Relaxed surfaces of MoAl12 (Im-3)

Miller indices refer to the conventional cell with roughly a = 7.5 Å. A slab's termination, or an adsorbate's site, needn't be the most stable one. Unless it was free, the lattice is the bulk crystal's, which may come from another functional.

A (110) slab with Al14 beyond the crystal's formula (26 Al and 1 Mo atoms), relaxed in r2SCAN:
27
Lattice="6.5262 0 0 -2.1754 6.153 0 0 0 25.2372" pbc="T T F"
Al 6.483 0.03 7.295
Al 4.412 1.495 8.21
Al 0.517 2.49 8.248
Al 2.175 4.836 8.248
Al 2.157 0.175 8.934
Al 4.905 4.061 8.934
Al 6.032 0.35 10.033
Al 2.659 2.735 9.984
Al 0.01 2.865 10.991
Al 1.653 5.188 10.991
Al 1.677 0.601 11.637
Al 4.343 4.371 11.637
Al 4.323 1.558 11.98
Mo 2.175 3.076 12.619
Al 0.028 4.595 13.257
Al 0.007 1.781 13.6
Al 2.674 5.552 13.6
Al 2.698 0.965 14.246
Al 4.341 3.288 14.246
Al -1.681 5.803 15.204
Al 1.692 3.418 15.253
Al -0.554 2.092 16.303
Al 2.193 5.978 16.303
Al 2.176 1.317 16.99
Al 3.834 3.662 16.99
Al -0.061 4.658 17.027
Al -2.132 6.123 17.942

A (110) slab (24 Al and 2 Mo atoms), relaxed in r2SCAN:
26
Lattice="6.5262 0 0 -2.1754 6.153 0 0 0 25.3004" pbc="T T F"
Al 5.953 0.405 7.719
Al 0.092 2.84 8.445
Al 1.704 5.12 8.445
Al 1.753 0.632 8.963
Al 4.339 4.29 8.963
Al 4.232 1.622 9.355
Mo 2.192 3.065 10.062
Al 0.032 4.592 10.627
Al 0.047 1.742 10.987
Al 2.724 5.528 10.987
Al 2.717 0.955 11.629
Al 4.356 3.273 11.629
Al -1.648 5.78 12.645
Al 1.648 3.45 12.655
Al -0.542 2.121 13.671
Al 2.171 5.957 13.671
Al 2.128 1.334 14.314
Al 3.802 3.702 14.314
Al -0.032 4.638 14.673
Mo 6.51 0.012 15.238
Al 4.469 1.454 15.945
Al 0.422 2.444 16.337
Al 2.187 4.94 16.337
Al 2.084 0.237 16.855
Al 4.822 4.11 16.855
Al 2.748 2.672 17.582

A (110) slab with Al12 beyond the crystal's formula (24 Al and 1 Mo atoms), relaxed in r2SCAN:
25
Lattice="6.5262 0 0 -2.1754 6.153 0 0 0 23.9522" pbc="T T F"
Al 0.046 1.769 7.667
Al 0.103 4.542 7.684
Al 2.699 5.52 7.667
Al 2.739 0.994 8.248
Al 4.326 3.239 8.248
Al 1.777 3.358 9.303
Al -1.691 5.811 9.368
Al -0.511 2.123 10.347
Al 2.179 5.927 10.347
Al 2.166 1.283 11.006
Al 3.863 3.683 11.006
Al -0.026 4.633 11.352
Mo 0 0 11.976
Al 4.377 1.52 12.6
Al 0.488 2.47 12.946
Al 2.185 4.87 12.946
Al 2.172 0.226 13.605
Al 4.862 4.03 13.605
Al 6.042 0.342 14.585
Al 2.574 2.795 14.649
Al 0.025 2.914 15.704
Al 1.612 5.158 15.704
Al 1.652 0.633 16.285
Al 4.248 1.611 16.268
Al 4.305 4.384 16.285

A (110) slab with Al26 beyond the crystal's formula (50 Al and 2 Mo atoms), relaxed in r2SCAN:
52
Lattice="7.5358 0 0 0 10.6572 0 0 0 27.2275" pbc="T T F"
Al 3.768 1.816 8.423
Al 3.768 4.423 8.415
Al 1.403 0.947 9.213
Al 6.133 0.947 9.214
Al 2.211 6.342 9.317
Al 5.325 6.342 9.317
Al 0 7.88 9.331
Al 1.439 3.567 9.879
Al 6.097 3.567 9.88
Al 2.412 9.02 9.921
Al 5.124 9.021 9.921
Al 3.768 0.638 10.888
Al 0 5.705 10.851
Al 0 10.044 10.991
Al 3.768 4.795 11.071
Al 1.44 1.62 11.963
Al 6.096 1.62 11.963
Al 2.305 6.968 12.005
Al 5.23 6.968 12.005
Al 1.462 4.283 12.612
Al 6.074 4.283 12.612
Al 2.328 9.647 12.632
Al 5.207 9.647 12.632
Al 3.768 2.676 12.983
Al 0 8.027 13.016
Mo 0 0 13.614
Mo 3.768 5.329 13.614
Al 0 2.63 14.211
Al 3.768 7.981 14.244
Al 2.328 1.01 14.595
Al 5.207 1.01 14.595
Al 1.462 6.374 14.615
Al 6.074 6.374 14.615
Al 2.305 3.689 15.223
Al 5.231 3.689 15.223
Al 1.44 9.037 15.265
Al 6.096 9.037 15.265
Al 0 0.614 16.236
Al 3.768 5.863 16.157
Al 3.768 10.019 16.34
Al 0 4.953 16.376
Al 2.412 1.637 17.307
Al 5.124 1.637 17.306
Al 1.439 7.09 17.348
Al 6.096 7.09 17.348
Al 0 2.778 17.897
Al 2.211 4.315 17.91
Al 5.325 4.315 17.91
Al 1.403 9.71 18.014
Al 6.133 9.711 18.014
Al 3.768 6.235 18.812
Al 3.768 8.841 18.804

A (110) slab with Al16 beyond the crystal's formula (28 Al and 1 Mo atoms), relaxed in r2SCAN:
29
Lattice="6.5262 0 0 -2.1754 6.153 0 0 0 26.5223" pbc="T T F"
Al 4.276 1.591 7.428
Al 2.178 3.074 7.845
Al 0.043 4.585 8.634
Al 0.032 1.771 8.888
Al 2.692 5.533 8.888
Al 2.705 0.952 9.622
Al 4.355 3.285 9.622
Al 1.6 3.483 10.643
Al -1.7 5.816 10.597
Al -0.528 2.113 11.648
Al 2.183 5.946 11.648
Al 2.163 1.315 12.256
Al 3.832 3.675 12.256
Al -0.026 4.633 12.656
Mo 0 0 13.261
Al 4.377 1.52 13.866
Al 0.518 2.478 14.266
Al 2.187 4.838 14.266
Al 2.168 0.207 14.874
Al 4.878 4.04 14.874
Al 6.05 0.336 15.925
Al 2.75 2.67 15.88
Al -0.004 2.868 16.9
Al 1.645 5.201 16.9
Al 1.659 0.62 17.634
Al 4.319 4.382 17.634
Al 4.308 1.568 17.889
Al 2.173 3.079 18.677
Al 0.075 4.562 19.095

A (110) slab with Al22 beyond the crystal's formula (70 Al and 4 Mo atoms), relaxed in r2SCAN:
74
Lattice="7.5358 0 0 0 10.6572 0 0 0 29.2808" pbc="T T F"
Al 1.388 0.961 7.644
Al 6.148 0.961 7.644
Al 2.338 6.321 7.653
Al 5.198 6.321 7.653
Al 0 7.824 7.804
Al 1.453 3.542 8.309
Al 6.083 3.542 8.309
Al 2.4 9.054 8.262
Al 5.136 9.054 8.262
Al 3.768 0.686 9.139
Al 0 5.67 9.24
Al 3.768 4.694 9.349
Al 0 10.056 9.397
Al 2.305 6.928 10.345
Al 5.231 6.928 10.345
Al 1.428 1.613 10.379
Al 6.108 1.613 10.379
Al 1.486 4.279 11.009
Al 6.05 4.279 11.009
Al 2.316 9.642 10.979
Al 5.22 9.642 10.979
Al 3.768 2.694 11.364
Al 0 8.038 11.365
Mo 0 0 12.006
Mo 3.768 5.337 11.995
Al 0 2.631 12.624
Al 3.768 7.964 12.592
Al 2.312 0.994 12.985
Al 5.223 0.994 12.985
Al 1.464 6.332 12.972
Al 6.072 6.332 12.972
Al 2.351 3.682 13.604
Al 5.185 3.682 13.604
Al 1.426 9.005 13.602
Al 6.11 9.005 13.602
Al 0 0.647 14.626
Al 3.768 5.972 14.618
Al 0 4.686 14.663
Al 3.768 10.01 14.655
Al 2.342 1.653 15.679
Al 5.194 1.653 15.679
Al 1.417 6.975 15.677
Al 6.119 6.975 15.677
Al 2.304 4.325 16.309
Al 5.232 4.325 16.309
Al 1.456 9.663 16.295
Al 6.08 9.663 16.295
Al 0 2.694 16.688
Al 3.768 8.026 16.657
Mo 3.768 0 17.275
Mo 0 5.32 17.286
Al 3.768 2.619 17.916
Al 0 7.964 17.917
Al 1.452 1.015 18.302
Al 6.083 1.015 18.302
Al 2.282 6.378 18.272
Al 5.254 6.378 18.272
Al 1.463 3.729 18.935
Al 6.073 3.729 18.935
Al 2.34 9.045 18.902
Al 5.196 9.045 18.902
Al 3.768 0.602 19.884
Al 0 5.963 19.932
Al 3.768 4.987 20.041
Al 0 9.971 20.142
Al 1.368 1.603 21.018
Al 6.168 1.603 21.018
Al 2.315 7.115 20.972
Al 5.221 7.115 20.972
Al 3.768 2.833 21.477
Al 1.43 4.336 21.628
Al 6.105 4.336 21.628
Al 2.38 9.697 21.637
Al 5.156 9.697 21.637
